Relaxed point defects in PbCaBi4Nb4O18 (Cm)

Each is one defect in a periodic cell, named by the atoms that it adds and removes. Nearby atoms may have rearranged, and its site needn't be the most stable one. Unless it was free, the lattice is the bulk crystal's, which may come from another functional.

Bi in place of one Pb atom (Bi17Ca4Nb16O72Pb3, charge +3), loosely relaxed in r2SCAN:
112
Lattice="-11.0685 0 -0.1305 -5.4998 0 11.0956 -2.7499 12.4864 5.5478" pbc="T T T"
Pb -5.447 0 0.006
Bi -10.919 0 0.055
O -7.098 1.632 1.319
O -1.539 1.566 1.425
O -10.486 0.002 2.238
O -11.443 3.903 2.481
Nb -10.908 2.123 2.61
O -5.869 3.916 2.574
Nb -5.44 2.098 2.689
Ca -2.68 -0.001 2.87
Bi -8.052 5.027 3.029
Bi -2.532 4.992 3.105
O -9.303 2.261 3.58
O -3.778 2.136 3.698
O -12.019 1.441 4.106
O -6.755 1.605 4.072
O -12.31 6.26 4.218
O -9.536 6.234 4.254
O -3.995 6.227 4.332
O -6.773 6.273 4.312
O -8.949 0.001 5.122
O -3.035 -0.001 5.209
O -13.269 3.859 5.155
O -10.601 8.542 5.275
O -5.02 8.59 5.301
Nb -8.251 2.165 5.434
O -7.851 3.969 5.354
Nb -10.972 10.357 5.387
Nb -2.726 2.07 5.482
Nb -5.454 10.406 5.51
Pb -5.466 -0.001 5.592
Bi -13.891 7.475 5.736
Bi -11.116 5.012 5.774
Bi -8.346 7.464 5.825
Bi -5.595 5.02 5.872
O -12.716 10.318 6.312
O -9.961 2.246 6.357
O -4.305 2.237 6.51
O -7.117 10.259 6.482
O -12.542 1.477 6.775
O -7.128 1.581 6.881
O -9.847 10.854 6.867
O -9.662 6.206 7.045
O -12.439 6.275 7.001
O -4.289 10.917 6.974
O -4.133 6.218 7.105
O -6.901 6.282 7.087
O -10.52 0 7.769
O -11.402 3.941 8.033
O -14.188 8.581 8.035
O -7.846 12.485 7.987
O -5.898 3.907 8.085
O -8.621 8.569 8.123
Nb -10.95 2.14 8.17
Nb -13.657 10.362 8.156
Nb -8.189 10.387 8.236
Ca -13.745 0.001 8.328
Nb -5.431 2.092 8.28
Ca -8.172 0 8.416
Ca -10.915 12.485 8.353
Bi -13.589 5.013 8.546
Bi -8.031 4.986 8.637
Bi -10.801 7.459 8.575
Bi -5.282 7.494 8.654
O -12.052 10.231 9.127
O -9.384 2.127 9.241
O -14.91 2.198 9.161
O -6.528 10.348 9.246
O -12.279 1.615 9.515
O -9.504 10.88 9.621
O -6.67 1.592 9.676
O -14.768 11.046 9.654
O -15.059 6.224 9.766
O -12.286 6.252 9.801
O -9.524 6.213 9.859
O -6.745 6.259 9.88
O -14.205 0 10.698
O -16.02 8.625 10.703
O -13.348 3.943 10.817
Nb -13.723 2.129 10.935
O -7.771 3.896 10.853
O -10.602 8.518 10.903
Nb -11 10.322 10.981
Nb -5.476 10.415 11.032
Nb -8.204 2.079 11.057
Pb -13.82 12.485 11.168
Bi -16.643 5.009 11.285
Bi -13.866 7.47 11.322
Bi -11.094 5.022 11.372
Bi -8.346 7.47 11.423
O -15.465 2.171 11.86
O -12.715 10.244 11.902
O -9.868 2.222 12.029
O -7.057 10.245 12.056
O -15.294 11.007 12.324
O -9.881 10.907 12.429
O -15.19 6.21 12.551
O -9.65 6.204 12.635
O -12.413 6.277 12.591
O -6.883 6.269 12.653
O -14.149 8.543 13.582
O -8.652 8.579 13.627
O -7.798 12.483 13.565
Nb -13.699 10.344 13.718
Nb -8.18 10.397 13.829
Bi -16.339 7.471 14.093
Bi -10.78 7.503 14.184
O -17.66 10.283 14.711
O -12.134 10.357 14.788
O -15.03 10.869 15.063
O -9.419 10.893 15.225
O -11.293 12.484 16.34

Bi in place of one Pb atom (Bi17Ca4Nb16O72Pb3, charge +1), loosely relaxed in r2SCAN:
112
Lattice="-11.0685 0 -0.1305 -5.4998 0 11.0956 -2.7499 12.4864 5.5478" pbc="T T T"
Bi -10.964 0.003 0.045
Pb -5.456 -0.001 -0.005
O -7.136 1.607 1.321
O -1.542 1.547 1.371
O -5.072 0.001 2.429
O -11.387 3.949 2.432
O -5.883 3.933 2.5
Nb -10.972 2.129 2.603
Nb -5.436 2.102 2.675
Ca -8.186 0.001 2.835
Ca -2.687 -0.001 2.888
Bi -8.032 4.99 3.066
Bi -2.509 4.991 3.119
O -9.396 2.157 3.645
O -3.861 2.176 3.719
O -12.267 1.635 3.94
O -6.738 1.655 4.037
O -12.284 6.249 4.22
O -9.521 6.223 4.263
O -3.983 6.215 4.319
O -6.748 6.256 4.301
O -3.022 -0.001 5.247
O -13.315 3.913 5.195
O -7.803 3.92 5.277
O -10.605 8.539 5.285
O -5.004 8.578 5.305
Nb -13.765 2.093 5.384
Nb -10.997 10.362 5.4
Pb -10.979 -0.001 5.516
Nb -8.229 2.092 5.46
Nb -5.461 10.398 5.469
Pb -5.442 0 5.569
Bi -11.115 4.999 5.803
Bi -13.884 7.468 5.753
Bi -8.353 7.472 5.846
Bi -5.59 4.991 5.876
O -12.738 10.316 6.301
O -9.915 2.234 6.409
O -7.117 10.257 6.447
O -4.372 2.243 6.461
O -12.626 1.617 6.854
O -7.106 1.617 6.934
O -9.886 10.879 6.869
O -4.292 10.94 6.918
O -9.664 6.203 7.049
O -12.435 6.265 7.004
O -4.131 6.206 7.104
O -6.901 6.271 7.076
O -13.298 12.482 7.812
O -10.579 0 7.953
O -5.012 0.004 8.005
O -11.392 3.928 8.044
O -14.143 8.537 7.975
O -8.63 8.552 8.05
O -5.88 3.923 8.095
Nb -10.948 2.102 8.189
Nb -13.722 10.358 8.152
Nb -8.187 10.384 8.223
Nb -5.399 2.096 8.255
Ca -8.175 -0.001 8.407
Bi -13.559 5.008 8.562
Bi -8.021 4.989 8.638
Bi -10.781 7.495 8.614
Bi -5.259 7.497 8.667
O -14.879 2.213 9.141
O -9.348 2.171 9.229
O -12.147 10.323 9.194
O -6.611 10.312 9.268
O -15.017 10.848 9.489
O -12.264 1.638 9.567
O -9.488 10.832 9.583
O -6.64 1.582 9.668
O -15.034 6.237 9.768
O -9.497 6.228 9.85
O -12.271 6.263 9.81
O -6.733 6.268 9.867
O -14.227 0 10.676
O -8.553 0.001 10.749
O -16.069 8.571 10.742
O -11.311 12.485 10.739
O -13.357 3.949 10.84
O -7.751 3.906 10.848
O -10.551 8.565 10.825
Nb -13.745 2.126 10.948
Nb -16.515 10.393 10.932
Nb -8.212 2.088 11.015
Nb -10.979 10.393 11.008
Bi -16.63 5.017 11.297
Bi -11.104 5.012 11.393
Bi -13.865 7.488 11.353
Bi -8.339 7.488 11.42
O -15.489 2.163 11.849
O -9.866 2.233 11.994
O -7.122 10.245 12.012
O -12.662 10.251 11.959
O -15.375 10.866 12.402
O -9.852 10.867 12.483
O -15.185 6.221 12.551
O -9.65 6.213 12.624
O -12.413 6.284 12.598
O -6.881 6.276 12.649
O -14.141 8.557 13.594
O -8.623 8.56 13.654
Nb -13.697 10.384 13.739
Nb -8.152 10.384 13.803
Ca -16.466 12.484 13.882
Bi -16.309 7.48 14.111
Bi -10.773 7.491 14.186
O -17.627 10.282 14.688
O -12.097 10.317 14.778
O -15.012 10.849 15.115
O -9.391 10.905 15.216

Pb in place of one O atom (Bi16Ca4Nb16O71Pb5, charge +2), relaxed in r2SCAN:
112
Lattice="-11.0685 0 -0.1305 -5.4998 0 11.0956 -2.7499 12.4864 5.5478" pbc="T T T"
Pb -5.428 0.028 -0.03
Pb -0.079 0.016 0.087
O -7.161 1.62 1.314
O -1.589 1.58 1.404
O -11.383 3.921 2.402
O -5.877 3.922 2.506
Nb -10.957 2.084 2.604
Nb -5.471 2.08 2.666
Ca -8.201 0.006 2.862
Bi -8.05 4.93 2.992
Bi -2.469 4.877 3.122
O -3.887 2.13 3.698
O -9.399 2.175 3.669
O -12.291 1.653 3.941
O -6.757 1.648 4.039
O -12.245 6.199 4.11
O -9.503 6.221 4.144
O -6.747 6.179 4.246
O -4.04 6.134 4.256
O -13.355 3.914 5.117
O -8.579 0.012 5.189
O -3.025 0.002 5.277
O -7.812 3.934 5.272
Nb -11.061 10.737 5.328
Nb -13.786 2.085 5.359
O -5.115 8.514 5.406
Pb -11.029 0.031 5.502
Nb -8.227 2.105 5.466
Nb -5.474 10.365 5.476
Bi -11.046 4.849 5.694
Bi -8.121 7.35 5.697
Bi -3.057 7.44 5.694
Bi -5.567 4.883 5.846
O -9.904 2.226 6.422
O -4.394 2.239 6.447
O -12.657 10.322 6.368
O -7.149 10.33 6.429
Pb -11.137 8.047 6.577
O -12.496 6.188 6.734
O -12.647 1.692 6.841
O -9.648 6.208 6.81
O -7.096 1.615 6.92
O -9.93 10.838 6.874
O -4.347 10.891 6.937
O -6.849 6.221 7.028
O -4.144 6.168 7.075
O -11.36 3.984 7.92
O -8.558 8.525 7.913
O -14.172 8.557 7.903
O -13.315 12.466 7.945
O -4.973 0.018 8.005
O -10.693 0.066 8.044
O -7.903 12.456 7.98
O -5.851 3.918 8.069
Ca -13.686 0.093 8.226
Nb -10.953 2.139 8.199
Nb -13.712 10.361 8.179
Nb -8.193 10.351 8.202
Nb -5.398 2.074 8.258
Ca -8.236 0.047 8.425
Ca -5.448 12.46 8.45
Bi -13.445 5.113 8.459
Bi -7.967 4.9 8.646
Bi -5.232 7.486 8.628
O -14.899 2.244 9.183
O -9.371 2.248 9.246
Bi -10.507 7.75 9.314
O -12.185 10.198 9.296
O -6.639 10.309 9.278
O -15.041 10.822 9.522
O -6.718 1.63 9.603
O -12.277 1.793 9.583
O -9.545 10.586 9.644
O -14.967 6.266 9.715
O -6.667 6.22 9.834
O -12.171 6.325 9.813
O -9.376 5.988 9.98
O -14.102 0.075 10.616
O -8.549 0.034 10.758
O -7.665 3.896 10.831
O -16.08 8.54 10.791
O -13.366 4.071 10.937
Nb -16.517 10.358 10.942
Nb -8.215 2.1 11.038
Nb -13.751 2.265 10.96
Nb -10.997 10.472 11.117
Pb -8.184 12.471 11.122
Bi -16.54 4.942 11.225
Bi -13.817 7.487 11.31
Bi -11.056 4.918 11.402
Bi -8.185 7.397 11.492
O -10.835 8.623 11.519
O -15.445 2.228 11.898
O -9.899 2.247 11.98
O -7.151 10.231 12.009
O -12.758 10.462 11.97
O -15.431 10.861 12.438
O -15.132 6.191 12.483
O -9.829 11.008 12.535
O -9.61 6.155 12.63
O -6.77 6.231 12.612
O -12.365 6.258 12.599
O -14.056 8.531 13.523
O -8.571 8.521 13.645
Nb -13.706 10.361 13.719
Nb -8.181 10.367 13.793
Bi -16.314 7.4 13.978
Bi -10.828 7.432 13.985
O -17.679 10.301 14.732
O -12.137 10.352 14.785
O -15.038 10.69 15.143
O -9.473 10.8 15.186

Pb in place of one O atom (Bi16Ca4Nb16O71Pb5, charge +4), loosely relaxed in r2SCAN:
112
Lattice="-11.0685 0 -0.1305 -5.4998 0 11.0956 -2.7499 12.4864 5.5478" pbc="T T T"
Pb -5.455 0.006 0.039
Pb -0.086 0.023 0.091
O -7.159 1.613 1.319
O -1.594 1.596 1.403
O -5.089 0.057 2.422
O -11.378 3.926 2.418
O -6 3.946 2.491
Nb -10.96 2.094 2.616
Nb -5.461 2.119 2.696
Ca -8.198 0.025 2.864
Bi -8.089 5.095 3.069
Bi -2.388 5.012 3.185
O -9.406 2.159 3.692
O -3.895 2.266 3.749
O -12.285 1.649 3.957
O -6.752 1.663 4.065
O -12.105 6.374 4.063
O -9.448 6.687 4.121
O -6.726 6.247 4.343
O -4.01 6.194 4.329
O -13.196 3.925 5.219
O -3.018 0.054 5.297
O -7.817 3.939 5.339
Nb -13.787 2.073 5.386
Nb -11.072 10.715 5.389
Pb -11.011 0.005 5.474
Nb -8.222 2.111 5.469
O -5.171 8.503 5.461
Nb -5.501 10.403 5.501
Pb -11.073 7.656 5.641
Bi -7.948 7.474 5.802
Bi -11.112 4.569 5.924
Bi -5.575 4.849 5.901
Bi -3.155 7.552 5.902
O -9.936 2.257 6.417
O -12.654 10.241 6.382
O -4.369 2.268 6.5
O -7.174 10.293 6.466
O -12.405 6.218 6.816
O -9.659 6.355 6.809
O -7.111 1.583 6.931
O -12.63 1.659 6.856
O -9.896 10.777 6.886
O -4.351 10.875 6.949
O -6.834 6.2 7.096
O -4.171 6.151 7.15
O -14.219 8.547 7.95
O -13.339 12.451 7.939
O -10.637 0.012 8.012
O -11.37 3.926 7.97
O -5.911 3.9 8.095
Ca -13.741 0.071 8.232
Nb -10.951 2.013 8.234
O -8.514 8.529 8.229
Nb -13.708 10.373 8.175
Nb -5.428 2.056 8.286
Nb -8.183 10.369 8.26
Bi -13.526 5.061 8.52
Ca -5.432 12.479 8.461
Bi -7.991 4.898 8.67
Bi -5.29 7.475 8.709
Bi -10.676 7.587 8.851
O -14.92 2.201 9.202
O -12.155 10.225 9.233
O -9.381 2.176 9.258
O -6.604 10.404 9.315
O -6.739 1.628 9.634
O -12.293 1.719 9.579
O -15.018 10.811 9.55
O -9.505 10.862 9.581
O -15.014 6.226 9.739
O -12.234 6.27 9.806
O -9.449 6.189 9.885
O -6.703 6.185 9.859
O -14.096 0.033 10.665
O -11.321 12.463 10.75
O -8.569 0.004 10.785
O -7.751 3.913 10.81
O -13.366 4.042 10.877
O -16.105 8.531 10.857
O -10.514 8.557 10.855
Nb -16.506 10.37 10.947
Nb -13.757 2.238 10.98
Nb -10.976 10.449 11.03
Nb -8.246 2.1 11.057
Pb -8.204 12.476 11.134
Bi -16.592 4.888 11.226
Bi -13.767 7.48 11.234
Bi -8.281 7.453 11.408
Bi -11.088 4.941 11.457
O -15.444 2.209 11.913
O -9.916 2.294 11.996
O -12.633 10.32 11.976
O -7.104 10.267 12.062
O -15.121 6.165 12.43
O -15.393 10.905 12.426
O -9.828 10.861 12.495
O -9.606 6.174 12.63
O -6.797 6.221 12.57
O -12.385 6.304 12.614
O -14.093 8.553 13.363
Bi -16.307 7.518 13.608
O -8.595 8.514 13.627
O -7.784 12.477 13.608
Nb -13.722 10.339 13.721
Nb -8.172 10.343 13.822
Ca -10.949 12.458 13.967
Bi -10.737 7.444 14.093
O -17.677 10.223 14.78
O -12.166 10.287 14.811
O -15.05 10.574 15.163
O -9.499 10.767 15.192

Pb in place of one O atom (Bi16Ca4Nb16O71Pb5, charge -2), loosely relaxed in r2SCAN:
112
Lattice="-11.0685 0 -0.1305 -5.4998 0 11.0956 -2.7499 12.4864 5.5478" pbc="T T T"
Pb -11.079 0.034 -0.06
Pb -5.403 0.049 -0.039
O -7.129 1.581 1.364
O -1.626 1.595 1.44
O -11.441 3.933 2.324
O -4.973 0.021 2.401
O -10.651 0.084 2.469
O -5.794 3.925 2.501
Nb -10.967 2.111 2.631
Nb -5.435 2.084 2.681
Ca -8.243 0.018 2.857
Ca -2.638 0.008 2.954
Bi -2.576 4.901 2.991
Bi -8.05 4.972 3.006
O -3.87 2.144 3.744
O -9.395 2.241 3.679
O -6.747 1.646 4.038
O -12.275 1.739 4.014
O -12.371 6.167 3.973
O -9.464 6.212 4.077
O -4.056 6.117 4.272
O -6.735 6.203 4.274
O -8.6 0.006 5.179
O -13.451 3.981 5.182
O -2.997 0.034 5.31
O -7.788 3.92 5.319
O -5.03 8.55 5.347
Nb -13.763 2.164 5.397
Nb -10.949 10.664 5.371
Pb -11.011 0.012 5.511
Nb -8.24 2.104 5.474
Nb -5.449 10.385 5.48
Pb -5.394 0.015 5.586
Bi -11.06 5.234 5.666
Bi -13.956 7.378 5.746
Pb -10.982 8.102 5.69
Bi -5.558 4.899 5.814
Bi -8.139 7.568 5.92
O -9.905 2.233 6.446
O -7.152 10.223 6.415
O -12.725 10.565 6.409
O -4.386 2.241 6.474
O -7.119 1.606 6.932
O -12.626 1.715 6.892
O -9.814 11.017 6.906
O -4.367 10.889 6.978
O -12.577 6.15 7.117
O -4.173 6.098 7.128
O -6.795 6.192 7.111
O -9.413 6.089 7.194
O -14.128 8.561 7.886
O -5.04 0.061 7.998
O -5.836 3.916 8.036
O -8.543 8.578 8.104
Nb -13.698 10.381 8.101
Nb -10.962 2.17 8.201
O -11.325 3.978 8.249
Nb -8.188 10.445 8.206
Ca -13.722 0.058 8.271
Nb -5.408 2.097 8.274
Ca -8.2 0.009 8.413
Bi -13.583 4.927 8.563
Bi -8.031 4.936 8.563
Bi -5.282 7.423 8.599
Bi -10.724 7.42 8.674
O -14.915 2.264 9.204
O -12.143 10.307 9.197
O -9.378 2.124 9.263
O -6.619 10.387 9.292
O -15.024 10.826 9.528
O -12.273 1.656 9.571
O -6.744 1.699 9.626
O -9.492 10.873 9.576
O -15.013 6.245 9.705
O -6.727 6.244 9.816
O -9.43 6.134 9.928
O -12.289 6.22 9.868
O -14.166 0.116 10.645
O -16.101 8.543 10.796
O -10.523 8.575 10.817
O -13.269 3.955 10.946
Nb -16.488 10.371 10.91
Nb -13.736 2.142 10.997
O -7.766 3.914 10.974
Nb -10.97 10.399 10.987
Nb -8.224 2.11 11.05
Bi -16.634 4.897 11.253
Bi -13.837 7.433 11.283
Bi -11.087 4.969 11.391
Bi -8.274 7.437 11.361
O -15.425 2.253 11.94
O -12.651 10.246 11.934
O -9.931 2.237 11.959
O -7.128 10.282 12.01
O -15.11 6.097 12.437
O -15.391 10.879 12.409
O -6.908 6.164 12.51
O -9.854 10.887 12.469
O -9.628 6.239 12.623
O -12.372 6.295 12.616
O -14.179 8.564 13.528
O -13.329 12.461 13.494
O -8.532 8.534 13.705
Nb -13.685 10.389 13.703
Nb -8.155 10.369 13.784
Bi -16.321 7.487 13.904
Bi -10.786 7.441 14.165
O -17.66 10.465 14.687
O -12.128 10.283 14.782
O -14.985 10.85 15.101
O -9.468 10.842 15.166
O -11.281 12.468 16.31

Pb in place of one O atom (Bi16Ca4Nb16O71Pb5, charge +3, atomic moments summing to 0.9 μB), loosely relaxed in r2SCAN:
112
Lattice="-11.0685 0 -0.1305 -5.4998 0 11.0956 -2.7499 12.4864 5.5478" pbc="T T T"
O -7.162 1.626 1.327
O -1.596 1.596 1.406
O -5.079 0.092 2.431
O -11.388 3.919 2.407
O -6.01 3.951 2.48
Nb -10.956 2.078 2.617
Nb -5.451 2.116 2.703
Ca -8.196 0.021 2.856
Bi -8.092 5.081 3.063
Bi -2.379 4.993 3.191
O -9.4 2.178 3.686
O -3.888 2.307 3.75
O -12.279 1.646 3.958
O -6.743 1.676 4.072
O -12.113 6.378 4.054
O -9.452 6.681 4.116
O -6.736 6.244 4.333
O -4.012 6.185 4.323
O -8.572 0.003 5.21
O -13.176 3.927 5.207
O -3.012 0.075 5.301
O -7.821 3.941 5.338
Nb -13.786 2.069 5.388
O -5.172 8.49 5.45
Nb -5.495 10.391 5.438
Nb -11.065 10.731 5.354
Nb -8.228 2.101 5.475
Pb -11.085 7.665 5.632
Pb -8.201 12.467 5.589
Pb -2.844 12.483 5.624
Bi -7.954 7.468 5.78
Bi -11.103 4.568 5.926
Bi -5.596 4.825 5.906
Bi -3.162 7.533 5.897
O -9.944 2.27 6.413
O -4.366 2.296 6.496
O -12.591 10.201 6.458
O -7.104 10.321 6.551
O -12.407 6.221 6.812
O -9.664 6.366 6.805
O -7.116 1.591 6.937
O -12.634 1.67 6.865
O -9.865 10.797 6.907
O -4.305 10.879 6.938
O -4.18 6.136 7.145
O -6.847 6.197 7.086
O -13.327 12.47 7.939
O -10.641 0.031 8.029
O -11.371 3.936 7.969
O -14.237 8.529 7.97
O -5.031 0.025 8.061
O -5.924 3.901 8.081
Nb -13.729 10.361 8.126
Ca -13.749 0.048 8.205
Nb -10.948 2.01 8.241
Nb -8.218 10.357 8.225
Nb -5.421 2.046 8.29
O -8.527 8.519 8.256
Ca -5.43 12.443 8.438
Bi -13.524 5.043 8.521
Bi -7.993 4.876 8.67
Bi -5.297 7.459 8.698
Bi -10.682 7.572 8.844
O -14.911 2.227 9.196
O -9.371 2.201 9.251
O -12.199 10.25 9.298
O -6.651 10.42 9.377
O -6.729 1.633 9.64
O -12.281 1.735 9.588
O -15.02 10.832 9.556
O -9.502 10.902 9.601
O -15.021 6.211 9.733
O -12.24 6.262 9.799
O -9.454 6.179 9.879
O -6.712 6.175 9.855
O -14.074 0.058 10.668
O -8.569 0.029 10.789
O -7.745 3.911 10.803
O -10.508 8.547 10.847
O -13.364 4.045 10.864
O -16.106 8.514 10.852
Nb -16.496 10.359 10.891
Nb -13.757 2.236 10.985
Nb -10.973 10.444 10.975
Pb -13.764 12.47 11.015
Nb -8.25 2.089 11.06
Pb -8.205 12.46 11.12
Bi -16.603 4.869 11.229
Bi -13.775 7.467 11.222
Bi -8.286 7.436 11.393
Bi -11.096 4.921 11.461
O -15.446 2.226 11.908
O -9.917 2.316 11.994
O -12.555 10.338 12.065
O -7.034 10.283 12.142
O -15.127 6.156 12.425
O -15.357 10.908 12.422
O -9.79 10.868 12.484
O -9.612 6.166 12.62
O -6.8 6.216 12.564
O -12.394 6.294 12.604
O -14.099 8.535 13.35
Bi -16.311 7.516 13.596
O -8.602 8.499 13.642
Nb -13.754 10.331 13.682
Nb -8.2 10.337 13.773
Ca -10.957 12.433 13.943
Bi -10.735 7.433 14.084
O -17.731 10.272 14.843
O -12.211 10.311 14.883
O -15.052 10.542 15.189
O -9.506 10.804 15.197

Pb in place of one O atom (Bi16Ca4Nb16O71Pb5, charge +1, atomic moments summing to 0.9 μB), loosely relaxed in r2SCAN:
112
Lattice="-11.0685 0 -0.1305 -5.4998 0 11.0956 -2.7499 12.4864 5.5478" pbc="T T T"
Pb -5.437 0.008 -0.04
O -7.173 1.643 1.323
O -1.595 1.577 1.41
O -10.552 0.017 2.396
O -5.144 0.018 2.428
O -11.397 3.918 2.381
O -5.893 3.928 2.496
Nb -10.951 2.065 2.613
Nb -5.46 2.072 2.673
Bi -8.052 4.906 3.006
Bi -2.461 4.846 3.132
O -9.388 2.204 3.665
O -3.871 2.165 3.692
O -12.281 1.664 3.952
O -6.74 1.661 4.047
O -12.259 6.198 4.104
O -9.508 6.221 4.149
O -4.044 6.127 4.249
O -6.753 6.174 4.241
O -13.342 3.92 5.116
O -8.564 0.032 5.174
O -3.021 0.034 5.294
O -7.801 3.927 5.269
Nb -11.077 10.752 5.276
Nb -13.79 2.08 5.371
O -5.114 8.497 5.395
Nb -5.464 10.347 5.414
Pb -11.041 0.008 5.502
Nb -8.232 2.092 5.472
Pb -2.842 12.483 5.627
Bi -11.053 4.859 5.724
Bi -8.126 7.323 5.7
Bi -3.042 7.422 5.678
Bi -5.58 4.851 5.852
O -9.906 2.243 6.422
O -4.401 2.259 6.437
O -12.607 10.32 6.452
O -7.078 10.359 6.496
Pb -11.153 8.074 6.581
O -12.502 6.199 6.741
O -9.649 6.212 6.828
O -7.102 1.606 6.925
O -12.653 1.71 6.857
O -9.885 10.832 6.874
O -4.307 10.898 6.93
O -6.847 6.202 7.023
O -4.146 6.157 7.061
O -11.367 3.994 7.905
O -14.188 8.545 7.942
O -8.524 8.506 7.939
O -4.963 0.037 7.997
O -10.709 0.106 8.076
O -5.854 3.909 8.058
Nb -13.745 10.35 8.137
Nb -8.225 10.345 8.149
Ca -13.684 0.071 8.196
Nb -10.948 2.136 8.213
Nb -5.396 2.054 8.26
Ca -8.254 0.002 8.399
Ca -5.456 12.439 8.434
Ca -10.944 12.483 8.387
Bi -13.441 5.104 8.454
Bi -5.241 7.467 8.621
Bi -7.963 4.862 8.653
O -14.894 2.251 9.177
O -9.36 2.285 9.241
Bi -10.496 7.714 9.312
O -6.668 10.366 9.324
O -12.226 10.229 9.353
O -15.035 10.871 9.529
O -6.712 1.623 9.602
O -12.266 1.829 9.602
O -9.531 10.62 9.644
O -14.97 6.25 9.703
O -6.673 6.204 9.836
O -12.175 6.315 9.81
O -9.373 5.947 9.989
O -14.083 0.104 10.635
O -8.555 0.06 10.754
O -7.636 3.885 10.821
O -16.079 8.531 10.757
O -13.376 4.087 10.924
Nb -16.52 10.346 10.872
Nb -8.222 2.085 11.041
Nb -13.758 2.275 10.967
Nb -11.005 10.456 11.044
Pb -8.196 12.448 11.105
Bi -16.545 4.902 11.243
Bi -13.82 7.464 11.286
Bi -11.062 4.885 11.41
Bi -8.192 7.377 11.477
O -10.863 8.62 11.502
O -15.455 2.256 11.89
O -9.9 2.282 11.973
O -7.078 10.227 12.081
O -12.674 10.538 12.07
O -15.387 10.861 12.418
O -15.139 6.186 12.483
O -9.793 10.993 12.517
O -9.621 6.143 12.624
O -12.375 6.244 12.594
O -6.777 6.221 12.608
O -14.052 8.508 13.523
O -8.59 8.509 13.649
Nb -13.755 10.342 13.692
Nb -8.223 10.358 13.738
Bi -16.32 7.391 13.979
Bi -10.835 7.426 13.97
O -17.728 10.337 14.786
O -12.182 10.368 14.845
O -15.037 10.706 15.154
O -9.482 10.835 15.192

Pb in place of one O atom (Bi16Ca4Nb16O71Pb5, charge -1, atomic moments summing to 0.8 μB), loosely relaxed in r2SCAN:
112
Lattice="-11.0685 0 -0.1305 -5.4998 0 11.0956 -2.7499 12.4864 5.5478" pbc="T T T"
Pb -11.095 0.014 -0.066
O -7.13 1.588 1.353
O -1.615 1.574 1.424
O -11.447 3.913 2.322
O -10.625 0.049 2.429
O -4.975 0.029 2.407
O -5.846 3.936 2.515
Nb -10.964 2.096 2.617
Nb -5.444 2.099 2.683
Ca -8.235 0.029 2.87
Ca -2.635 0 2.946
Bi -2.573 4.877 2.996
Bi -8.07 5.03 3.05
O -9.399 2.217 3.676
O -3.878 2.17 3.745
O -6.749 1.647 4.042
O -12.276 1.704 3.991
O -12.36 6.151 3.953
O -9.516 6.31 4.107
O -4.051 6.11 4.285
O -6.747 6.246 4.311
O -13.394 3.97 5.166
O -2.996 0.038 5.307
O -7.806 3.932 5.319
Nb -13.756 2.153 5.389
O -5.023 8.535 5.359
Nb -10.928 10.728 5.375
Pb -11.004 0.008 5.515
Nb -8.24 2.107 5.473
Nb -5.447 10.379 5.478
Pb -5.399 0.022 5.586
Pb -10.991 8.097 5.635
Bi -11.086 5.211 5.677
Bi -5.568 4.892 5.828
Bi -2.921 7.375 5.871
Bi -8.111 7.569 5.978
O -9.905 2.221 6.447
O -7.143 10.225 6.424
O -12.655 10.454 6.403
O -4.368 2.26 6.478
O -7.117 1.616 6.929
O -12.616 1.708 6.883
O -9.809 11.025 6.918
O -4.344 10.877 6.965
O -4.172 6.097 7.128
O -12.568 6.169 7.11
O -6.793 6.206 7.124
O -9.423 6.101 7.173
O -14.142 8.552 7.892
O -5.043 0.074 7.994
O -5.862 3.918 8.03
O -8.527 8.579 8.123
Nb -13.691 10.368 8.108
Nb -10.963 2.166 8.199
O -11.319 3.978 8.218
Nb -8.176 10.456 8.216
Ca -13.727 0.066 8.25
Nb -5.404 2.099 8.274
Ca -8.197 0.007 8.405
Bi -13.575 4.943 8.565
Bi -8.042 4.934 8.568
Bi -5.277 7.432 8.625
Bi -10.719 7.43 8.677
O -14.912 2.285 9.2
O -12.137 10.292 9.201
O -9.376 2.118 9.266
O -6.604 10.396 9.291
O -15.009 10.813 9.532
O -12.281 1.667 9.571
O -6.728 1.687 9.637
O -9.483 10.872 9.583
O -15.015 6.239 9.717
O -6.73 6.233 9.821
O -9.44 6.141 9.918
O -12.276 6.232 9.864
O -14.176 0.123 10.63
O -11.343 12.484 10.739
O -16.108 8.539 10.809
O -10.509 8.569 10.806
Nb -16.486 10.376 10.916
Nb -8.222 2.11 11.045
Nb -13.735 2.17 10.993
O -7.76 3.913 10.967
O -13.291 3.983 10.961
Nb -10.961 10.397 10.986
Pb -10.887 0.065 11.058
Bi -16.636 4.883 11.228
Bi -13.841 7.451 11.294
Bi -11.103 4.982 11.411
Bi -8.286 7.439 11.359
O -15.43 2.239 11.926
O -12.644 10.235 11.94
O -9.921 2.252 11.972
O -7.125 10.286 12.009
O -15.14 6.113 12.445
O -15.393 10.884 12.413
O -6.894 6.163 12.509
O -9.848 10.88 12.468
O -9.627 6.238 12.625
O -12.385 6.311 12.631
O -14.207 8.563 13.489
O -13.339 12.445 13.512
O -8.512 8.526 13.712
Nb -13.678 10.368 13.693
Bi -16.397 7.449 13.812
Nb -8.151 10.368 13.783
Bi -10.772 7.452 14.175
O -17.664 10.486 14.683
O -12.137 10.245 14.789
O -14.983 10.816 15.124
O -9.48 10.833 15.156
O -11.277 12.459 16.31
